Relaxed structures: P-3m1 CaCd2P2(0001) on F-43m CdS(111)A

4 cells of CaCd2P2(0001) on 4 of CdS(111)A, with [1-210] along [10-1]; the film is strained by −3.1% and −3.1% in the plane and +2.2% along its normal. The learned potential PET-MAD placed the film on the substrate, for up to three pairs of terminations. DFT then relaxed up to 6 Å on each side of the interface, with the rest of the substrate held and the rest of the film rigid, and the same atoms of each slab alone.

The interface (16 Ca, 60 Cd, 32 P and 28 S atoms), relaxed in r2SCAN+rVV10:
136
Lattice="8.2902 0 0 -4.1451 7.1795 0 0 0 64" pbc="T T F"
Cd 2.061 1.176 6.821
S 2.071 5.981 7.637
S 0.082 2.338 7.807
S 4.052 2.338 7.786
S -2.072 6.07 7.815
Cd 6.21 3.574 8.438
Cd 2.069 3.78 8.743
Cd 0.167 7.077 8.749
Cd 3.975 7.074 8.754
S 6.218 3.588 11.049
S 2.072 3.595 11.251
S 0.005 7.177 11.255
S 4.141 7.179 11.259
Cd 2.072 1.197 12.034
Cd 6.218 1.197 12.034
Cd 0 4.786 12.034
Cd 4.145 4.786 12.034
S 2.072 1.197 14.572
S 6.218 1.197 14.572
S 0 4.786 14.572
S 4.145 4.786 14.572
Cd 0 2.393 15.418
Cd 4.145 2.393 15.418
Cd -2.073 5.983 15.418
Cd 2.072 5.983 15.418
S 0 2.393 17.957
S 4.145 2.393 17.957
S -2.073 5.983 17.957
S 2.072 5.983 17.957
Cd 0 0 18.803
Cd 4.145 0 18.803
Cd -2.073 3.59 18.803
Cd 2.072 3.59 18.803
S 0 0 21.341
S 4.145 0 21.341
S -2.073 3.59 21.341
S 2.072 3.59 21.341
Cd 2.072 1.197 22.187
Cd 6.218 1.197 22.187
Cd 0 4.786 22.187
Cd 4.145 4.786 22.187
S 2.07 1.19 24.714
S 6.227 1.187 24.713
S -0.001 4.784 24.739
S 4.147 4.785 24.714
Cd 4.151 2.386 25.488
Cd 0.004 2.381 25.568
Cd -2.08 5.984 25.571
Cd 2.083 5.98 25.568
S 4.164 2.374 28.047
S 0.018 2.201 28.093
S 2.243 6.05 28.093
S -2.21 6.056 28.099
Cd -1.959 3.628 28.701
Cd 1.997 3.624 28.698
Cd 0.02 7.05 28.701
Cd 0.009 2.209 30.77
Cd -2.209 6.054 30.771
Cd 2.229 6.053 30.771
Cd 4.157 2.378 30.895
P -2.025 3.592 31.522
P 2.051 3.593 31.514
P 0.015 7.124 31.522
P -4.133 7.163 31.873
Ca 0.008 4.773 33.298
Ca 2.093 1.189 33.361
Ca 6.216 1.188 33.362
Ca 4.154 4.759 33.361
P 0.004 2.389 35.06
P 4.149 2.382 35.057
P -2.063 5.969 35.06
P 2.071 5.968 35.06
Cd -2.066 3.577 35.961
Cd 2.079 3.577 35.961
Cd -4.138 7.167 35.961
Cd 0.007 7.167 35.961
Cd 0.006 2.381 37.884
Cd 4.152 2.381 37.884
Cd -2.066 5.97 37.884
Cd 2.079 5.97 37.884
P -2.066 3.577 38.796
P 2.079 3.577 38.796
P -4.138 7.167 38.796
P 0.007 7.167 38.796
Ca 2.079 1.183 40.506
Ca 6.225 1.183 40.506
Ca 0.007 4.773 40.506
Ca 4.152 4.773 40.506
P 0.007 2.38 42.217
P 4.152 2.38 42.217
P -2.065 5.97 42.217
P 2.08 5.97 42.217
Cd -2.066 3.577 43.128
Cd 2.079 3.577 43.128
Cd -4.138 7.167 43.128
Cd 0.007 7.167 43.128
Cd 0.006 2.381 45.051
Cd 4.152 2.381 45.051
Cd -2.066 5.97 45.051
Cd 2.079 5.97 45.051
P -2.066 3.577 45.964
P 2.079 3.577 45.964
P -4.138 7.167 45.964
P 0.007 7.167 45.964
Ca 2.079 1.183 47.674
Ca 6.225 1.183 47.674
Ca 0.007 4.773 47.674
Ca 4.152 4.773 47.674
P 0.007 2.38 49.385
P 4.152 2.38 49.385
P -2.065 5.97 49.385
P 2.08 5.97 49.385
Cd -2.066 3.577 50.296
Cd 2.079 3.577 50.296
Cd -4.138 7.167 50.296
Cd 0.007 7.167 50.296
Cd 0.006 2.381 52.219
Cd 4.152 2.381 52.219
Cd -2.066 5.97 52.219
Cd 2.079 5.97 52.219
P 2.079 3.577 53.109
P 6.224 3.577 53.109
P 0.006 7.167 53.109
P 4.152 7.167 53.109
Ca 2.078 1.184 54.802
Ca 6.224 1.184 54.802
Ca 0.006 4.773 54.802
Ca 4.151 4.773 54.802
P 0.004 2.378 56.602
P 4.149 2.378 56.602
P -2.068 5.968 56.602
P 2.077 5.968 56.602
Cd 2.077 3.576 57.247
Cd 6.223 3.576 57.247
Cd 0.005 7.165 57.247
Cd 4.15 7.165 57.247

The strained slab of P-3m1 CaCd2P2(0001) alone (16 Ca, 32 Cd and 32 P atoms), relaxed in r2SCAN+rVV10:
80
Lattice="8.2902 0 0 -4.1451 7.1795 0 0 0 40.32" pbc="T T F"
Cd 0.013 2.376 6.978
Cd 4.157 2.376 6.978
Cd -2.06 5.965 6.978
Cd 2.085 5.966 6.978
P -2.057 3.571 7.641
P 2.088 3.571 7.641
P -4.129 7.16 7.641
P 0.016 7.16 7.641
Ca 2.084 1.18 9.426
Ca 6.229 1.18 9.426
Ca 0.012 4.77 9.426
Ca 4.157 4.769 9.426
P 0.008 2.379 11.134
P 4.153 2.379 11.134
P -2.065 5.969 11.134
P 2.08 5.968 11.134
Cd -2.061 3.573 12.032
Cd 2.084 3.573 12.032
Cd -4.134 7.163 12.032
Cd 0.011 7.163 12.032
Cd 0.011 2.377 13.955
Cd 4.156 2.377 13.955
Cd -2.062 5.967 13.955
Cd 2.083 5.967 13.955
P -2.062 3.574 14.867
P 2.084 3.574 14.867
P -4.134 7.163 14.867
P 0.011 7.163 14.867
Ca 2.084 1.18 16.577
Ca 6.229 1.18 16.577
Ca 0.011 4.77 16.577
Ca 4.156 4.77 16.577
P 0.012 2.377 18.289
P 4.157 2.377 18.289
P -2.061 5.967 18.289
P 2.084 5.967 18.289
Cd -2.061 3.573 19.2
Cd 2.084 3.573 19.2
Cd -4.134 7.163 19.2
Cd 0.011 7.163 19.2
Cd 0.011 2.377 21.123
Cd 4.156 2.377 21.123
Cd -2.062 5.967 21.123
Cd 2.083 5.967 21.123
P -2.062 3.574 22.035
P 2.084 3.574 22.035
P -4.134 7.163 22.035
P 0.011 7.163 22.035
Ca 2.084 1.18 23.745
Ca 6.229 1.18 23.745
Ca 0.011 4.77 23.745
Ca 4.156 4.77 23.745
P 0.012 2.377 25.456
P 4.157 2.377 25.456
P -2.061 5.967 25.456
P 2.084 5.967 25.456
Cd -2.061 3.573 26.368
Cd 2.084 3.573 26.368
Cd -4.134 7.163 26.368
Cd 0.011 7.163 26.368
Cd 0.011 2.377 28.291
Cd 4.156 2.377 28.291
Cd -2.062 5.967 28.291
Cd 2.083 5.967 28.291
P -2.062 3.574 29.181
P 2.083 3.574 29.181
P -4.134 7.163 29.181
P 0.011 7.163 29.181
Ca 2.083 1.18 30.873
Ca 6.228 1.18 30.873
Ca 0.01 4.77 30.873
Ca 4.155 4.77 30.873
P 0.009 2.375 32.673
P 4.154 2.375 32.673
P -2.064 5.965 32.673
P 2.081 5.965 32.673
Cd 2.082 3.572 33.318
Cd 6.227 3.572 33.318
Cd 0.009 7.162 33.318
Cd 4.154 7.162 33.318

The interface (16 Ca, 60 Cd, 32 P and 28 S atoms), relaxed in r2SCAN+rVV10:
136
Lattice="8.2902 0 0 -4.1451 7.1795 0 0 0 64" pbc="T T F"
S 4.142 2.344 6.824
S -2.031 6.013 6.827
S 2.023 6.007 6.824
Cd 4.143 0.003 7.777
Cd 2.458 3.814 7.819
Cd 5.827 3.816 7.813
Cd 4.139 6.735 7.815
S -0.002 0.014 10.306
S 4.142 0 10.342
S -2.066 3.585 10.306
S 2.059 3.585 10.309
Cd 2.086 1.189 11.149
Cd 6.199 1.188 11.147
Cd -0.005 4.804 11.148
Cd 4.142 4.788 11.167
S 2.072 1.197 13.69
S 6.218 1.197 13.69
S 0 4.786 13.69
S 4.145 4.786 13.69
Cd 0 2.393 14.536
Cd 4.145 2.393 14.536
Cd -2.073 5.983 14.536
Cd 2.072 5.983 14.536
S 0 2.393 17.074
S 4.145 2.393 17.074
S -2.073 5.983 17.074
S 2.072 5.983 17.074
Cd 0 0 17.92
Cd 4.145 0 17.92
Cd -2.073 3.59 17.92
Cd 2.072 3.59 17.92
S 0 0 20.459
S 4.145 0 20.459
S -2.073 3.59 20.459
S 2.072 3.59 20.459
Cd 2.072 1.197 21.305
Cd 6.218 1.197 21.305
Cd 0 4.786 21.305
Cd 4.145 4.786 21.305
S 2.072 1.197 23.843
S 6.218 1.197 23.843
S 0 4.786 23.843
S 4.145 4.786 23.843
Cd -0.033 2.373 24.633
Cd 4.182 2.373 24.639
Cd 2.075 6.023 24.643
Cd -2.071 5.98 24.838
Cd 2.049 3.55 27.034
S -0.187 2.273 27.142
S 4.276 2.272 27.15
S 2.044 6.122 27.153
S -2.1 5.956 27.451
Cd 6.193 3.523 28.378
Cd 0.005 7.162 28.382
Cd 4.084 7.167 28.372
S 2.021 3.547 29.44
Cd -2.119 5.944 30.826
Cd 0.24 2.514 30.883
Cd 3.808 2.519 30.878
Cd 2.028 5.604 30.882
P 6.175 3.481 31.141
P 0.017 7.168 31.142
P 4.039 7.17 31.137
P 2.027 3.543 32.516
Ca 6.166 1.152 33.184
Ca -0.109 4.774 33.45
Ca 2.024 1.081 33.452
Ca 4.157 4.774 33.453
P -0.083 2.336 35.1
P 4.114 2.336 35.098
P -2.129 5.941 35.113
P 2.016 5.97 35.1
Cd 2.019 3.545 36.012
Cd 6.164 3.545 36.012
Cd -0.054 7.135 36.012
Cd 4.091 7.135 36.012
Cd -0.054 2.349 37.935
Cd 4.091 2.349 37.935
Cd -2.127 5.939 37.935
Cd 2.018 5.939 37.935
P 2.018 3.546 38.848
P 6.163 3.546 38.848
P -0.054 7.135 38.848
P 4.091 7.135 38.848
Ca 2.019 1.152 40.558
Ca 6.164 1.152 40.558
Ca -0.054 4.742 40.558
Ca 4.091 4.742 40.558
P -0.054 2.349 42.269
P 4.091 2.349 42.269
P -2.126 5.938 42.269
P 2.019 5.938 42.269
Cd 2.019 3.545 43.18
Cd 6.164 3.545 43.18
Cd -0.054 7.135 43.18
Cd 4.091 7.135 43.18
Cd -0.054 2.349 45.103
Cd 4.091 2.349 45.103
Cd -2.127 5.939 45.103
Cd 2.018 5.939 45.103
P 2.018 3.546 46.015
P 6.163 3.546 46.015
P -0.054 7.135 46.015
P 4.091 7.135 46.015
Ca 2.019 1.152 47.726
Ca 6.164 1.152 47.726
Ca -0.054 4.742 47.726
Ca 4.091 4.742 47.726
P -0.054 2.349 49.437
P 4.091 2.349 49.437
P -2.126 5.938 49.437
P 2.019 5.938 49.437
Cd 2.019 3.545 50.348
Cd 6.164 3.545 50.348
Cd -0.054 7.135 50.348
Cd 4.091 7.135 50.348
Cd -0.054 2.349 52.271
Cd 4.091 2.349 52.271
Cd -2.127 5.939 52.271
Cd 2.018 5.939 52.271
P 2.018 3.546 53.161
P 6.163 3.546 53.161
P -0.054 7.135 53.161
P 4.091 7.135 53.161
Ca 2.018 1.152 54.854
Ca 6.163 1.152 54.854
Ca -0.055 4.742 54.854
Ca 4.09 4.742 54.854
P -0.057 2.347 56.653
P 4.088 2.347 56.653
P -2.129 5.937 56.653
P 2.016 5.937 56.653
Cd 2.016 3.544 57.299
Cd 6.162 3.544 57.299
Cd -0.056 7.134 57.299
Cd 4.089 7.134 57.299
